Relaxed point defects in BP (R3m)

Each is one defect in a periodic cell, named by the atoms that it adds and removes. Nearby atoms may have rearranged, and its site needn't be the most stable one. Unless it was free, the lattice is the bulk crystal's, which may come from another functional.

One P vacancy (B45P44, charge -2, atomic moments summing to 0.5 μB), relaxed in r2SCAN:
89
Lattice="-4.8007 -8.3151 0 4.8007 -8.3151 0 1.6002 -4.6195 13.1489" pbc="T T T"
B 1.599 -13.864 0.01
B -3.197 -11.09 0.003
B -1.6 -8.323 0.002
B 1.598 -8.322 -0.001
B 3.2 -5.547 0.009
B -1.602 -2.776 0.001
P -0.001 -16.635 1.958
P -1.604 -13.864 1.969
P 1.603 -13.863 1.97
P -3.201 -11.092 1.964
P 0.002 -11.089 1.95
P 3.201 -11.091 1.957
P -1.599 -8.319 1.964
P 1.599 -8.32 1.957
P -0.001 -5.548 1.966
B -0.001 -14.792 2.625
B -1.599 -12.016 2.623
B 1.599 -12.009 2.619
B 0.003 -9.252 2.618
B 3.195 -9.25 2.614
B -3.202 -9.246 2.623
B -1.601 -6.475 2.631
B 1.599 -6.478 2.629
B -0.002 -3.702 2.627
P 0.004 -14.789 4.619
P -1.599 -12.014 4.614
P 1.6 -12.008 4.604
P -3.2 -9.237 4.618
P 0.003 -9.246 4.603
P 3.198 -9.246 4.601
P -1.603 -6.474 4.622
P 1.599 -6.473 4.618
P -0.001 -3.7 4.616
B -0.014 -16.638 5.278
B -1.598 -13.86 5.273
B 1.6 -13.845 5.281
B -3.2 -11.084 5.274
B 0.003 -11.084 5.271
B 3.197 -11.084 5.273
B -1.586 -8.321 5.279
B 1.6 -8.32 5.272
B -0.002 -5.545 5.277
P 0.038 -16.603 7.247
P -1.596 -13.859 7.239
P 1.6 -13.898 7.244
P -3.2 -11.078 7.24
P -0.004 -11.086 7.239
P 3.204 -11.086 7.241
P -1.638 -8.286 7.248
P 1.6 -8.307 7.239
P -0.005 -5.543 7.24
B 1.603 -15.69 7.774
B 0.013 -12.934 7.886
B 3.189 -12.936 7.887
B 1.601 -10.156 7.885
B -1.602 -10.14 7.886
B 4.805 -10.141 7.888
B -0.012 -7.39 7.886
B 3.215 -7.39 7.886
B 1.601 -4.614 7.883
P 0.017 -12.964 9.847
P 3.186 -12.963 9.849
P -1.612 -10.134 9.849
P 3.225 -7.38 9.85
P 1.601 -4.619 9.846
P 1.6 -10.161 9.85
P 4.813 -10.138 9.851
P -0.021 -7.38 9.851
B -1.585 -12.001 10.488
B 1.6 -12.011 10.496
B 4.784 -12.004 10.486
B -0.003 -9.23 10.499
B 3.205 -9.229 10.499
B 1.602 -6.481 10.479
B 1.599 -17.716 10.59
B -0.125 -14.709 10.564
B 3.34 -14.701 10.569
P 1.601 -17.562 12.487
P 0.002 -14.782 12.468
P 3.2 -14.783 12.467
P -1.597 -12.01 12.475
P 1.6 -12.014 12.485
P 4.797 -12.009 12.476
P -0.004 -9.238 12.488
P 3.204 -9.238 12.489
P 1.601 -6.472 12.476
B 1.598 -15.712 13.141
B 1.599 -10.167 13.147
B 1.599 -4.623 13.138

One B vacancy (B44P45, charge -3), loosely relaxed in r2SCAN:
89
Lattice="-4.8007 -8.3151 0 4.8007 -8.3151 0 1.6002 -4.6195 13.1489" pbc="T T T"
P -0.003 -16.631 1.863
P -1.618 -8.32 1.949
P -1.593 -13.865 1.956
P 1.588 -13.868 1.953
P -3.204 -11.08 1.955
P -0.001 -11.085 1.96
P 3.202 -11.079 1.955
P 1.613 -8.318 1.952
P -0.003 -5.548 1.962
B -0.005 -14.814 2.616
B -1.608 -12.017 2.615
B 1.603 -12.019 2.614
B -3.23 -9.233 2.615
B -0.003 -9.233 2.61
B 3.223 -9.232 2.618
B -1.609 -6.476 2.613
B 1.601 -6.474 2.616
B -0.003 -3.7 2.617
P -0.002 -14.791 4.602
P -1.603 -12.017 4.607
P 1.599 -12.019 4.607
P -3.204 -9.245 4.6
P -0.003 -9.241 4.604
P 3.199 -9.246 4.603
P -1.606 -6.476 4.605
P 1.6 -6.475 4.608
P -0.003 -3.701 4.609
B -0.001 -16.633 5.275
B -1.598 -13.863 5.277
B 1.595 -13.863 5.276
B -3.202 -11.086 5.276
B -0.002 -11.087 5.272
B 3.198 -11.088 5.279
B -1.607 -8.319 5.274
B 1.6 -8.32 5.278
B -0.004 -5.549 5.273
P -0.002 -16.631 7.231
P -1.604 -13.859 7.238
P 1.601 -13.859 7.235
P -3.203 -11.091 7.237
P -0.002 -11.088 7.237
P 3.2 -11.09 7.239
P -1.601 -8.314 7.234
P 1.598 -8.314 7.239
P -0.001 -5.545 7.238
B 1.599 -15.703 7.893
B 0.001 -12.934 7.896
B 3.198 -12.934 7.9
B -1.602 -10.157 7.895
B 1.6 -10.161 7.898
B 4.801 -10.157 7.897
B -0.005 -7.39 7.899
B 3.204 -7.39 7.897
B 1.6 -4.619 7.9
P 1.601 -15.699 9.86
P -0.007 -12.923 9.862
P 3.209 -12.923 9.865
P -1.598 -10.166 9.861
P 1.599 -10.161 9.867
P 4.797 -10.168 9.863
P 0.012 -7.387 9.863
P 3.189 -7.388 9.863
P 1.599 -4.615 9.858
B 1.6 -17.548 10.511
B -0.006 -14.773 10.511
B 3.207 -14.772 10.513
B -1.593 -11.997 10.526
B 1.6 -12.009 10.518
B 4.793 -11.997 10.529
B -0.004 -9.231 10.518
B 3.202 -9.232 10.519
B 1.6 -6.471 10.527
P 1.599 -17.554 12.504
P -0.016 -14.771 12.504
P 3.217 -14.768 12.505
P -1.669 -12.033 12.514
P 1.597 -12.022 12.506
P 4.864 -12.027 12.519
P -0.015 -9.235 12.507
P 3.211 -9.237 12.509
P 1.604 -6.43 12.513
B 1.6 -15.697 13.14
B -0.027 -12.908 13.128
B 3.221 -12.906 13.13
B -1.591 -10.183 13.132
B 1.596 -10.168 13.146
B 4.783 -10.179 13.135
B 0.02 -7.401 13.134
B 3.178 -7.405 13.133

One B vacancy (B44P45, charge -2, atomic moments summing to 0.6 μB), loosely relaxed in r2SCAN:
89
Lattice="-4.8007 -8.3151 0 4.8007 -8.3151 0 1.6002 -4.6195 13.1489" pbc="T T T"
B -3.215 -11.056 0.004
B 3.205 -11.066 0.002
B -0.003 -5.542 0.002
P -0.003 -16.632 1.913
P -1.593 -13.869 1.964
P 1.59 -13.868 1.959
P -3.205 -11.072 1.971
P -0.002 -11.088 1.965
P 3.2 -11.073 1.97
P -1.611 -8.318 1.956
P 1.608 -8.318 1.961
P -0.001 -5.544 1.966
B -0.002 -14.811 2.627
B -1.607 -12.019 2.617
B 1.602 -12.019 2.616
B -3.22 -9.229 2.632
B -0.003 -9.237 2.616
B 3.215 -9.23 2.637
B -1.606 -6.475 2.614
B 1.599 -6.474 2.619
B -0.004 -3.697 2.62
P -0.002 -14.788 4.612
P -1.604 -12.017 4.61
P 1.6 -12.017 4.609
P -3.2 -9.243 4.613
P -0.002 -9.243 4.609
P 3.195 -9.245 4.616
P -1.604 -6.474 4.605
P 1.6 -6.474 4.611
P -0.002 -3.699 4.612
B -0.002 -16.632 5.278
B -1.6 -13.861 5.277
B 1.597 -13.862 5.274
B -3.202 -11.086 5.277
B -0.002 -11.088 5.272
B 3.197 -11.089 5.28
B -1.603 -8.316 5.275
B 1.597 -8.317 5.281
B -0.004 -5.547 5.271
P -0.002 -16.631 7.233
P -1.604 -13.858 7.235
P 1.601 -13.862 7.23
P -3.202 -11.089 7.236
P -0.002 -11.089 7.235
P 3.2 -11.092 7.239
P -1.601 -8.314 7.233
P 1.597 -8.313 7.24
P -0.001 -5.543 7.234
B 1.599 -15.705 7.892
B 0.003 -12.937 7.888
B 3.196 -12.937 7.892
B -1.601 -10.157 7.892
B 1.599 -10.16 7.893
B 4.8 -10.159 7.895
B -0.006 -7.387 7.894
B 3.203 -7.388 7.893
B 1.599 -4.617 7.894
P 0.001 -12.926 9.85
P 1.602 -4.61 9.85
P 1.599 -15.706 9.856
P 3.2 -12.929 9.852
P -1.595 -10.165 9.855
P 1.599 -10.161 9.858
P 4.796 -10.167 9.859
P -0.001 -7.386 9.854
P 3.199 -7.387 9.856
B 1.601 -17.554 10.509
B -0.001 -14.773 10.509
B 3.199 -14.775 10.511
B -1.581 -12 10.512
B 1.601 -12.006 10.513
B 4.783 -12.005 10.513
B 0 -9.23 10.514
B 3.2 -9.232 10.515
B 1.597 -6.466 10.503
P 1.602 -17.566 12.5
P -0.001 -14.767 12.5
P 3.195 -14.772 12.501
P 4.812 -12.058 12.488
P -1.617 -12.046 12.489
P 1.6 -12.014 12.502
P -0.005 -9.231 12.501
P 3.203 -9.234 12.501
P 1.588 -6.442 12.471
B 1.594 -15.713 13.147
B -0.002 -12.91 13.135
B 3.198 -12.916 13.139
B -1.596 -10.187 13.141
B 4.803 -10.192 13.147

One interstitial P atom (B45P46, charge +1), loosely relaxed in r2SCAN:
91
Lattice="-4.8007 -8.3151 0 4.8007 -8.3151 0 1.6002 -4.6195 13.1489" pbc="T T T"
B 0.01 -16.619 0.032
B -0.001 -11.093 -0.001
B -1.6 -8.332 0.002
B 1.6 -8.328 0.001
P -1.654 -13.836 1.928
P 1.663 -13.759 1.925
P -3.185 -11.179 1.938
P 3.206 -11.117 1.947
P -0.001 -11.094 1.963
P 4.779 -8.589 1.992
P -1.608 -8.348 1.959
P 1.596 -8.339 1.959
P -0.004 -5.573 1.957
B -1.612 -12.032 2.616
B 1.633 -11.969 2.619
B -3.14 -9.407 2.624
B -0.005 -9.256 2.621
B 3.143 -9.331 2.631
B -1.62 -6.487 2.618
B 1.599 -6.499 2.626
B -0.002 -3.739 2.62
B 0.002 -14.227 2.727
P 0.706 -15.832 3.688
P -0.077 -14.114 4.568
P -1.622 -12.009 4.609
P 1.649 -11.959 4.609
P -3.126 -9.455 4.638
P 0.006 -9.253 4.606
P 3.176 -9.317 4.596
P -1.648 -6.506 4.601
P 1.579 -6.497 4.609
P -0.007 -3.753 4.612
B 0.032 -16.869 5.184
B -1.727 -13.809 5.344
B 1.658 -13.757 5.319
B -3.197 -11.209 5.313
B 0.004 -11.089 5.269
B 3.221 -11.103 5.289
B -1.605 -8.364 5.275
B 1.611 -8.334 5.271
B -0.033 -5.589 5.276
P 0.018 -16.615 7.166
P 0.001 -11.092 7.231
P 3.21 -11.091 7.24
P -1.597 -8.332 7.233
P 1.604 -8.326 7.228
P -0.006 -5.558 7.24
P -1.624 -13.85 7.271
P 1.609 -13.841 7.258
P -3.201 -11.114 7.257
B 1.609 -15.701 7.862
B -0.005 -12.93 7.896
B 3.212 -12.931 7.906
B -1.6 -10.175 7.89
B 1.605 -10.169 7.881
B 4.809 -10.154 7.869
B 0.003 -7.401 7.884
B 3.205 -7.392 7.859
B 1.583 -4.628 7.925
P 1.601 -15.709 9.833
P 1.603 -10.171 9.84
P 4.807 -10.16 9.84
P 0.003 -7.399 9.846
P 3.21 -7.4 9.834
P -0.003 -12.936 9.858
P 3.207 -12.936 9.861
P -1.598 -10.169 9.851
P 1.596 -4.624 9.872
B 1.603 -17.549 10.494
B 0.003 -14.785 10.495
B 3.203 -14.785 10.497
B -1.604 -12.011 10.52
B 1.601 -12.013 10.505
B 4.806 -12.009 10.516
B 0.007 -9.243 10.493
B 3.202 -9.243 10.484
B 1.605 -6.469 10.5
P 1.599 -17.551 12.481
P 0.001 -14.792 12.484
P 3.203 -14.79 12.487
P -1.592 -12.005 12.513
P 1.601 -12.02 12.491
P 4.801 -12.011 12.508
P 0.013 -9.241 12.473
P 3.196 -9.25 12.463
P 1.608 -6.474 12.496
B 1.602 -10.178 13.142
B 4.796 -10.164 13.129
B -1.595 -10.148 13.131
B 0.005 -7.402 13.14
B 3.203 -7.417 13.133

One interstitial P atom (B45P46, charge +3), loosely relaxed in r2SCAN:
91
Lattice="-4.8007 -8.3151 0 4.8007 -8.3151 0 1.6002 -4.6195 13.1489" pbc="T T T"
B 1.599 -13.857 0.021
B -1.602 -13.813 0.038
B -3.158 -11.121 0.04
B -0.043 -11.121 0.039
B -4.774 -8.303 0.031
B -1.6 -8.32 0.023
B 1.572 -8.301 0.033
B 0.002 -5.543 0.022
B -1.6 -2.803 0.031
P 0.002 -16.63 1.999
P -1.6 -13.855 1.995
P 1.603 -13.861 1.98
P -3.192 -11.094 1.998
P -0.003 -11.092 1.996
P 3.2 -11.091 1.996
P -1.598 -8.318 1.982
P 1.599 -8.316 1.997
P -0.001 -5.545 1.981
B 0.002 -14.782 2.628
B -1.598 -12.018 2.646
B 1.597 -12.021 2.629
B -3.196 -9.247 2.627
B -0.003 -9.246 2.63
B 3.199 -9.245 2.63
B -1.6 -6.475 2.624
B 1.598 -6.469 2.629
B 0.002 -3.704 2.627
P 0.001 -14.786 4.612
P -1.598 -12.013 4.623
P 1.599 -12.015 4.615
P -3.199 -9.244 4.613
P 0 -9.245 4.614
P 3.202 -9.244 4.616
P -1.6 -6.474 4.608
P 1.601 -6.471 4.613
P 0.001 -3.698 4.613
B 0.002 -16.63 5.258
B -1.6 -13.86 5.262
B 1.602 -13.86 5.258
B -3.199 -11.089 5.264
B 0.002 -11.086 5.27
B 3.2 -11.09 5.261
B -1.599 -8.316 5.26
B 1.599 -8.316 5.259
B -0.001 -5.544 5.256
P -0.001 -16.634 7.211
P -1.588 -13.866 7.216
P 1.588 -13.865 7.214
P -3.198 -11.078 7.221
P 0.001 -11.09 7.226
P 3.196 -11.077 7.217
P -1.608 -8.326 7.217
P 1.608 -8.326 7.215
P -0.001 -5.544 7.211
B 3.198 -12.934 7.836
B 0.001 -7.389 7.834
B 1.603 -4.619 7.836
B 1.599 -15.708 7.867
B 0.001 -12.931 7.882
B -1.594 -10.165 7.883
B 1.596 -10.163 7.885
B 4.799 -10.161 7.871
B 3.202 -7.395 7.87
P 1.561 -15.736 9.82
P 0.001 -12.94 9.84
P 3.107 -12.878 9.778
P -1.599 -10.158 9.842
P 1.601 -10.159 9.843
P 4.8 -10.115 9.824
P 0.002 -7.493 9.776
P 3.245 -7.423 9.821
P 1.697 -4.561 9.778
B 1.608 -17.558 10.522
B 0.002 -14.772 10.524
B 3.149 -14.802 10.504
B -1.561 -11.981 10.537
B 1.565 -11.982 10.535
B 4.8 -11.965 10.511
B 0.002 -9.272 10.534
B 3.194 -9.244 10.523
B 1.652 -6.49 10.504
P 4.806 -13.878 11.147
P 1.602 -17.557 12.509
P 0.001 -14.778 12.51
P -1.584 -11.998 12.512
P 1.585 -11.998 12.511
P 0.002 -9.254 12.509
P 3.199 -9.242 12.509
P 3.149 -14.808 12.579
P 4.801 -11.957 12.573
P 1.655 -6.495 12.577

One interstitial P atom (B45P46, charge -1), loosely relaxed in r2SCAN:
91
Lattice="-4.8007 -8.3151 0 4.8007 -8.3151 0 1.6002 -4.6195 13.1489" pbc="T T T"
B 0.025 -11.154 0.017
B 3.186 -11.068 0.031
B 1.58 -8.316 0.017
B -0.042 -5.553 0.005
B 3.214 -5.569 0.001
B 1.595 -2.842 0.029
B 4.682 -8.444 0.144
B -1.462 -8.574 0.201
P 1.598 -13.903 1.925
P -0.035 -16.677 2.045
P -1.598 -13.878 1.967
P -3.206 -11.12 1.987
P 0.013 -11.126 1.981
P 3.187 -11.102 1.985
P 1.597 -8.336 1.986
P -0.012 -5.56 1.963
P -1.566 -8.392 2.07
B -0.006 -14.814 2.621
B 1.602 -12.061 2.63
B -1.599 -12.037 2.635
B -1.603 -6.504 2.599
B 1.594 -6.487 2.622
B -0.015 -3.718 2.632
B -3.211 -9.277 2.665
B 0.03 -9.286 2.69
B 3.174 -9.27 2.688
P -0.006 -14.785 4.614
P -1.605 -12.016 4.623
P 1.597 -12.022 4.614
P -3.211 -9.243 4.636
P 0.013 -9.249 4.648
P -1.607 -6.46 4.577
P 1.592 -6.47 4.614
P -0.011 -3.697 4.615
P 3.183 -9.246 4.654
B -1.601 -8.287 5.241
B -0.012 -16.626 5.294
B -1.609 -13.859 5.279
B 1.6 -13.86 5.263
B -3.213 -11.087 5.277
B 0.002 -11.092 5.282
B 3.189 -11.09 5.292
B 1.597 -8.307 5.309
B -0.012 -5.537 5.262
P -1.612 -13.844 7.239
P 1.595 -13.838 7.218
P -3.212 -11.059 7.225
P -0.01 -11.064 7.226
P 3.186 -11.075 7.249
P -1.608 -8.248 7.176
P -0.01 -5.516 7.221
P -0.012 -16.608 7.254
P 1.592 -8.292 7.262
B -1.612 -10.064 7.775
B 1.593 -15.67 7.881
B -0.001 -12.919 7.863
B 3.191 -12.916 7.899
B 1.586 -10.143 7.908
B 4.787 -10.143 7.897
B 3.191 -7.364 7.922
B -0.01 -7.348 7.882
B 1.585 -4.594 7.884
P -1.627 -10.015 9.681
P 1.58 -15.657 9.846
P -0.022 -12.898 9.808
P -0.003 -7.326 9.843
P 1.591 -4.563 9.846
P 3.183 -12.91 9.868
P 1.575 -10.14 9.877
P 4.784 -10.135 9.861
P 3.188 -7.358 9.895
B -1.621 -11.82 10.213
B 1.581 -17.497 10.478
B 3.188 -14.752 10.519
B -0.015 -14.739 10.546
B 1.566 -11.995 10.528
B 4.791 -11.981 10.523
B -0.016 -9.167 10.492
B 3.183 -9.216 10.522
B 1.594 -6.408 10.545
P -1.035 -11.279 11.924
P 1.598 -17.54 12.472
P 0.061 -14.905 12.54
P 3.193 -14.777 12.512
P 1.516 -12.04 12.52
P 4.816 -12.033 12.516
P 3.187 -9.286 12.508
P -0.004 -9.136 12.504
P 1.555 -6.524 12.531
P -1.597 -13.045 12.58
B 3.184 -18.306 13.128

One interstitial P atom (B45P46, charge -3), loosely relaxed in r2SCAN:
91
Lattice="-4.8007 -8.3151 0 4.8007 -8.3151 0 1.6002 -4.6195 13.1489" pbc="T T T"
B -1.601 -13.844 0.005
B -0.001 -11.081 0.007
B -1.599 -8.334 0.003
B 1.599 -8.319 0.014
B 4.798 -8.33 0.034
B -1.596 -2.775 0.009
P 1.598 -13.855 1.917
P 0.041 -5.528 1.874
P -0.003 -16.652 1.979
P -1.6 -13.848 1.952
P -3.186 -11.074 1.965
P 0.004 -11.075 1.979
P 3.201 -11.098 1.976
P -1.586 -8.342 1.955
P 1.6 -8.324 1.979
B -1.556 -6.465 2.388
B -0.019 -14.801 2.578
B -1.596 -12.01 2.634
B 1.593 -12.014 2.634
B 3.196 -9.258 2.638
B 1.607 -6.472 2.603
B 0.013 -3.7 2.619
B -3.189 -9.241 2.651
B -0.003 -9.24 2.656
P -1.529 -5.873 4.132
P -0.019 -14.793 4.544
P -1.599 -12 4.625
P 1.568 -11.997 4.631
P 3.188 -9.258 4.625
P 1.605 -6.464 4.595
P 0.038 -3.672 4.612
P -3.203 -9.27 4.651
P -0.034 -9.216 4.654
B 1.583 -13.878 4.986
B 0.048 -5.488 5.21
B -0.004 -16.634 5.259
B -1.59 -13.848 5.256
B -3.203 -11.079 5.285
B -0.004 -11.056 5.291
B 3.2 -11.101 5.282
B 1.59 -8.305 5.274
B -1.643 -8.474 5.442
P 2.536 -15.067 6.052
P 0.013 -16.637 7.223
P -1.625 -13.853 7.234
P 3.199 -11.093 7.248
P 1.599 -8.319 7.238
P -0.131 -5.624 7.183
P -3.216 -11.143 7.256
P -0.015 -11.107 7.26
P -1.556 -8.559 7.378
P 1.519 -13.762 7.73
B 1.634 -15.745 7.837
B 1.597 -10.172 7.887
B 4.803 -10.16 7.886
B -0.011 -7.456 7.9
B 3.212 -7.393 7.873
B 1.529 -4.673 7.875
B -0.095 -12.874 7.969
B 3.201 -12.887 7.962
B -1.604 -10.311 7.999
P 1.608 -15.72 9.823
P 4.816 -10.165 9.849
P 3.211 -7.387 9.832
P -0.036 -12.923 9.891
P 3.221 -12.925 9.884
P -1.612 -10.224 9.921
P 1.604 -10.172 9.852
P 0 -7.411 9.854
P 1.587 -4.632 9.855
B 1.61 -17.571 10.523
B 0.008 -14.779 10.489
B 3.207 -14.788 10.501
B 1.599 -12.01 10.516
B 4.809 -12.001 10.545
B -0.003 -9.257 10.51
B 3.217 -9.228 10.478
B 1.6 -6.475 10.504
B -1.622 -12.037 10.594
P 1.6 -17.548 12.484
P 0.007 -14.778 12.468
P 3.206 -14.783 12.489
P -1.615 -12.019 12.536
P 1.603 -12.004 12.492
P 4.811 -12.001 12.517
P 0.006 -9.239 12.486
P 3.221 -9.22 12.452
P 1.604 -6.469 12.49
B 3.182 -18.468 13.136
B -1.588 -15.7 13.143
B 1.64 -10.146 13.097

One interstitial P atom (B45P46, charge +2, atomic moments summing to 0.5 μB), loosely relaxed in r2SCAN:
91
Lattice="-4.8007 -8.3151 0 4.8007 -8.3151 0 1.6002 -4.6195 13.1489" pbc="T T T"
B 1.599 -13.86 0.018
B -1.601 -13.822 0.036
B -3.168 -11.116 0.04
B -0.03 -11.113 0.037
B -4.778 -8.307 0.028
B -1.599 -8.32 0.016
B 1.578 -8.304 0.031
B 0.002 -5.545 0.019
B -1.598 -2.803 0.031
P 0.006 -16.632 1.99
P -1.599 -13.855 1.993
P 1.602 -13.862 1.979
P -3.194 -11.095 1.995
P -0.002 -11.095 1.994
P 3.203 -11.095 1.992
P -1.597 -8.318 1.978
P 1.597 -8.315 1.992
P 0.001 -5.547 1.98
B 0.001 -14.786 2.627
B -1.599 -12.017 2.649
B 1.599 -12.021 2.633
B -3.195 -9.248 2.629
B -0.003 -9.248 2.632
B 3.2 -9.246 2.625
B -1.6 -6.474 2.628
B 1.599 -6.47 2.632
B 0.003 -3.706 2.633
P 0.001 -14.787 4.609
P -1.598 -12.012 4.626
P 1.6 -12.016 4.618
P -3.199 -9.243 4.613
P 0 -9.246 4.617
P 3.201 -9.243 4.611
P -1.601 -6.473 4.613
P 1.601 -6.472 4.617
P 0.001 -3.701 4.618
B 0.002 -16.63 5.26
B -1.598 -13.861 5.266
B 1.599 -13.862 5.264
B -3.2 -11.087 5.268
B 0.002 -11.088 5.277
B 3.2 -11.086 5.265
B -1.599 -8.317 5.265
B 1.601 -8.317 5.265
B -0.001 -5.546 5.27
P 0 -16.633 7.214
P -1.591 -13.865 7.22
P 1.59 -13.865 7.219
P -3.2 -11.078 7.223
P 0.001 -11.089 7.233
P 3.198 -11.077 7.22
P -1.607 -8.325 7.221
P 1.607 -8.324 7.221
P -0.002 -5.544 7.228
B 3.194 -12.926 7.845
B 0.002 -7.395 7.847
B 1.606 -4.614 7.845
B 1.598 -15.709 7.875
B 0 -12.934 7.884
B -1.598 -10.163 7.887
B 1.599 -10.162 7.887
B 4.8 -10.157 7.878
B 3.204 -7.395 7.875
P 1.561 -15.737 9.83
P 0.001 -12.937 9.842
P 3.1 -12.865 9.779
P -1.598 -10.159 9.845
P 1.598 -10.158 9.845
P 4.798 -10.105 9.832
P 0.003 -7.506 9.784
P 3.242 -7.426 9.829
P 1.695 -4.555 9.779
B 1.608 -17.556 10.523
B 0 -14.772 10.522
B 3.143 -14.796 10.489
B -1.564 -11.98 10.524
B 1.563 -11.974 10.522
B 4.798 -11.953 10.493
B 0.003 -9.282 10.524
B 3.193 -9.241 10.525
B 1.662 -6.489 10.499
P 4.802 -13.88 11.07
P 1.6 -17.555 12.511
P 0.001 -14.783 12.511
P -1.588 -12.002 12.507
P 1.591 -12 12.507
P 0.002 -9.252 12.507
P 3.203 -9.239 12.513
P 3.16 -14.805 12.567
P 4.801 -11.965 12.557
P 1.648 -6.494 12.566

P in place of one B atom (B44P46, charge +2), loosely relaxed in r2SCAN:
90
Lattice="-4.8007 -8.3151 0 4.8007 -8.3151 0 1.6002 -4.6195 13.1489" pbc="T T T"
B -1.601 -8.314 -0.001
P -1.602 -14.012 1.905
P -3.351 -11.012 1.904
P 0.153 -11.008 1.903
P -0.004 -16.63 1.961
P 1.607 -13.867 1.957
P 3.201 -11.079 1.958
P -1.601 -8.317 1.957
P 1.607 -8.315 1.96
P -0.01 -5.552 1.957
B 0.02 -14.8 2.635
P -1.599 -12.002 2.637
B 1.628 -12.033 2.639
B -3.209 -9.219 2.635
B 0.006 -9.217 2.635
B 3.2 -9.24 2.631
B -1.603 -6.48 2.63
B 1.575 -6.484 2.635
B -0.029 -3.72 2.639
P 0.005 -14.791 4.623
P 1.609 -12.02 4.626
P -3.203 -9.239 4.623
P 0.003 -9.238 4.623
P 3.201 -9.243 4.618
P -1.601 -6.476 4.616
P 1.593 -6.476 4.624
P -0.009 -3.706 4.626
P -1.6 -12.015 4.806
B -0.004 -16.634 5.279
B -1.601 -13.891 5.298
B 1.603 -13.863 5.277
B -3.23 -11.074 5.299
B 0.03 -11.073 5.299
B 3.2 -11.083 5.28
B -1.6 -8.317 5.276
B 1.605 -8.319 5.279
B -0.004 -5.549 5.277
P 0.001 -16.631 7.24
P 1.601 -13.862 7.238
P 3.2 -11.089 7.241
P -1.6 -8.318 7.237
P 1.6 -8.317 7.24
P -0.002 -5.547 7.238
P -1.6 -13.868 7.262
P -3.209 -11.084 7.262
P 0.008 -11.085 7.262
B 1.601 -15.705 7.885
B 0.005 -12.935 7.893
B 3.2 -12.933 7.884
B -1.599 -10.159 7.893
B 1.608 -10.157 7.894
B 4.794 -10.156 7.894
B 0 -7.391 7.884
B 3.201 -7.397 7.893
B 1.597 -4.62 7.89
P 1.602 -15.704 9.845
P 3.2 -12.931 9.843
P 0.001 -7.391 9.842
P 1.602 -4.616 9.849
P 0.002 -12.932 9.853
P -1.598 -10.16 9.852
P 1.602 -10.16 9.852
P 4.8 -10.159 9.851
P 3.202 -7.39 9.851
B 1.602 -17.547 10.496
B 0.002 -14.778 10.498
B 3.204 -14.775 10.488
B -1.598 -12.005 10.501
B 1.602 -12.005 10.5
B 4.801 -12.005 10.49
B 0.002 -9.232 10.5
B 3.2 -9.233 10.5
B 1.599 -6.461 10.49
P 1.611 -17.556 12.482
P 0.001 -14.771 12.484
P 3.213 -14.771 12.47
P -1.599 -12.008 12.487
P 1.6 -12.008 12.486
P 4.801 -12.018 12.473
P 0 -9.236 12.486
P 3.191 -9.241 12.483
P 1.589 -6.457 12.472
B 1.607 -15.705 13.111
B -3.2 -12.933 13.146
B 3.198 -12.933 13.145
B -1.597 -10.166 13.147
B 1.595 -10.166 13.148
B 4.799 -10.166 13.113
B -0.001 -7.394 13.143
B 3.193 -7.391 13.113

P in place of one B atom (B44P46, charge +1, atomic moments summing to 0.4 μB), loosely relaxed in r2SCAN:
90
Lattice="-4.8007 -8.3151 0 4.8007 -8.3151 0 1.6002 -4.6195 13.1489" pbc="T T T"
B -1.6 -8.309 0.004
B 1.599 -8.316 0
B 4.8 -8.313 0
B -3.194 -5.548 0.003
B 0.003 -5.542 0.006
P -1.558 -14.095 1.904
P 0.103 -11.032 1.918
P -3.369 -10.947 1.915
P 0.002 -16.626 1.965
P 1.612 -13.87 1.963
P 3.193 -11.079 1.963
P -1.601 -8.309 1.963
P 1.602 -8.322 1.965
P 0.017 -5.539 1.965
B 0.038 -14.821 2.632
P -1.667 -12.025 2.613
B 1.609 -12.031 2.633
B -3.218 -9.2 2.632
B -0.003 -9.235 2.63
B 3.201 -9.24 2.627
B -1.587 -6.468 2.623
B 1.591 -6.496 2.628
B -0.025 -3.7 2.632
P 0.005 -14.795 4.613
P 1.602 -12.019 4.621
P -3.209 -9.237 4.613
P -0.001 -9.244 4.616
P 3.201 -9.242 4.614
P -1.598 -6.474 4.61
P 1.601 -6.477 4.614
P -0.007 -3.7 4.619
P -1.604 -12.009 4.764
B -0.002 -16.63 5.279
B -1.593 -13.885 5.282
B 1.603 -13.865 5.271
B -3.225 -11.069 5.288
B 0.021 -11.077 5.298
B 3.198 -11.083 5.277
B -1.603 -8.318 5.27
B 1.603 -8.318 5.275
B 0.001 -5.547 5.27
P -0.001 -16.632 7.239
P -1.597 -13.867 7.248
P 1.602 -13.861 7.233
P 3.2 -11.087 7.239
P -1.6 -8.317 7.233
P 1.601 -8.317 7.237
P 0.001 -5.545 7.232
P -3.207 -11.082 7.252
P 0.01 -11.084 7.258
B 1.601 -15.705 7.886
B 0.005 -12.934 7.892
B 3.202 -12.933 7.884
B -1.598 -10.158 7.892
B 1.609 -10.156 7.9
B 4.796 -10.156 7.896
B 0.001 -7.39 7.883
B 3.202 -7.395 7.895
B 1.602 -4.618 7.884
P 1.601 -15.705 9.848
P 3.201 -12.931 9.844
P 0.001 -7.39 9.844
P 1.604 -4.616 9.844
P 0.004 -12.931 9.854
P -1.597 -10.159 9.853
P 1.607 -10.157 9.859
P 4.801 -10.159 9.856
P 3.202 -7.39 9.856
B 1.604 -17.548 10.505
B 0.002 -14.776 10.505
B 3.202 -14.776 10.492
B -1.597 -12.004 10.503
B 1.605 -12.003 10.505
B 4.803 -12.009 10.492
B 0.004 -9.231 10.506
B 3.206 -9.23 10.517
B 1.598 -6.458 10.493
P 1.609 -17.558 12.492
P -0.003 -14.77 12.493
P 3.207 -14.774 12.476
P -1.599 -12.008 12.492
P 1.604 -12.006 12.493
P 4.802 -12.02 12.474
P 0.005 -9.234 12.493
P 3.204 -9.233 12.506
P 1.588 -6.454 12.475
B 1.599 -15.708 13.121
B 4.798 -15.706 13.148
B 4.806 -10.184 13.123
B 3.184 -7.377 13.126
